Relaxed crystal structures

NiMn2TeO6 (P21/c), relaxed in r2SCAN+U:
{"group": "P2_1/n", "cell": {"a": 5.234, "b": 5.388, "c": 7.66, "beta": 89.39}, "sites": [["Mn", "4e", 0.9843, 0.0517, 0.2442], ["Ni", "2c", 0, 0.5, 0], ["Te", "2b", 0.5, 0, 0], ["O", "4e", 0.1235, 0.4398, 0.2635], ["O", "4e", 0.6785, 0.2947, 0.0733], ["O", "4e", 0.1989, 0.186, 0.9425]]}

Ni3Mn2TeO8 (R-3m), relaxed in r2SCAN+U:
{"group": "R-3m", "cell": {"a": 6.044, "c": 15.169}, "sites": [["Te", "3a", 0, 0, 0], ["Ni", "9d", 0.5, 0, 0.5], ["Mn", "6c", 0, 0, 0.3603], ["O", "6c", 0, 0, 0.2311], ["O", "18h", 0.1479, 0.8521, 0.0776]]}

Ni3Mn2TiO8 (Cm), relaxed in r2SCAN+U:
{"group": "Cm", "cell": {"a": 9.452, "b": 6.231, "c": 6.204, "beta": 130.4}, "sites": [["Ni", "2a", 0, 0, 0], ["Ni", "4b", 0.2501, 0.2387, 0.9936], ["Mn", "2a", 0.4182, 0, 0.6341], ["Mn", "2a", 0.6724, 0, 0.4158], ["Ti", "2a", 0.0167, 0, 0.4798], ["O", "2a", 0.2712, 0, 0.7821], ["O", "2a", 0.272, 0, 0.2319], ["O", "2a", 0.7147, 0, 0.7521], ["O", "2a", 0.7215, 0, 0.1682], ["O", "4b", 0.0275, 0.2202, 0.2793], ["O", "4b", 0.4601, 0.2994, 0.6836]]}

CaMn3O6 (C2/c), relaxed in r2SCAN+U:
{"group": "C2/c", "cell": {"a": 6.885, "b": 10.002, "c": 6.371, "beta": 92.35}, "sites": [["Ca", "4e", 0, 0.498, 0.25], ["Mn", "4e", 0, 0.9873, 0.25], ["Mn", "4c", 0.25, 0.25, 0], ["Mn", "4d", 0.25, 0.25, 0.5], ["O", "8f", 0.1869, 0.1116, 0.187], ["O", "8f", 0.198, 0.8573, 0.2493], ["O", "8f", -0.0027, 0.3288, -0.0026]]}
